Relaxed crystal structures

K2MnCl6 (Fm-3m), relaxed in r2SCAN+rVV10:
{"group": "Fm-3m", "cell": {"a": 9.559}, "sites": [["K", "8c", 0.25, 0.25, 0.25], ["Mn", "4a", 0, 0, 0], ["Cl", "24e", 0.2378, 0, 0]]}

Cs2GeCl6 (Fm-3m), relaxed in r2SCAN+rVV10:
{"group": "Fm-3m", "cell": {"a": 10.147}, "sites": [["Cs", "8c", 0.25, 0.25, 0.25], ["Ge", "4a", 0, 0, 0], ["Cl", "24e", 0.2282, 0, 0]]}

Rb2GeCl6 (Fm-3m), relaxed in r2SCAN+rVV10:
{"group": "Fm-3m", "cell": {"a": 9.822}, "sites": [["Rb", "8c", 0.25, 0.25, 0.25], ["Ge", "4a", 0, 0, 0], ["Cl", "24e", 0.235, 0, 0]]}

Cs2SiCl6 (Fm-3m), relaxed in r2SCAN+rVV10:
{"group": "Fm-3m", "cell": {"a": 10.086}, "sites": [["Cs", "8c", 0.25, 0.25, 0.25], ["Si", "4a", 0, 0, 0], ["Cl", "24e", 0.2213, 0, 0]]}

Ba2MgCl6 (Fm-3m), relaxed in r2SCAN+rVV10:
{"group": "Fm-3m", "cell": {"a": 9.645}, "sites": [["Ba", "8c", 0.25, 0.25, 0.25], ["Mg", "4a", 0, 0, 0], ["Cl", "24e", 0.2512, 0, 0]]}

Ra2MgCl6 (Fm-3m), relaxed in r2SCAN+rVV10:
{"group": "Fm-3m", "cell": {"a": 9.779}, "sites": [["Ra", "8c", 0.25, 0.25, 0.25], ["Mg", "4a", 0, 0, 0], ["Cl", "24e", 0.2495, 0, 0]]}

Ra2BeCl6 (Fm-3m), relaxed in r2SCAN+rVV10:
{"group": "Fm-3m", "cell": {"a": 9.576}, "sites": [["Ra", "8c", 0.25, 0.25, 0.25], ["Be", "4a", 0, 0, 0], ["Cl", "24e", 0.2382, 0, 0]]}

Ra2NiCl6 (Fm-3m), relaxed in r2SCAN+rVV10:
{"group": "Fm-3m", "cell": {"a": 9.675}, "sites": [["Ra", "8c", 0.25, 0.25, 0.25], ["Ni", "4a", 0, 0, 0], ["Cl", "24e", 0.2454, 0, 0]]}

Ra2MgCl6 (I4/m), relaxed in r2SCAN+rVV10:
{"group": "I4/m", "cell": {"a": 6.912, "c": 9.907}, "sites": [["Ra", "4d", 0, 0.5, 0.25], ["Mg", "2a", 0, 0, 0], ["Cl", "4e", 0, 0, 0.2477], ["Cl", "8h", 0.2199, 0.2776, 0]]}

Ra2MgCl6 (Fm-3m), relaxed in HSE06:
{"group": "Fm-3m", "cell": {"a": 9.886}, "sites": [["Ra", "8c", 0.25, 0.25, 0.25], ["Mg", "4a", 0, 0, 0], ["Cl", "24e", 0.2474, 0, 0]]}
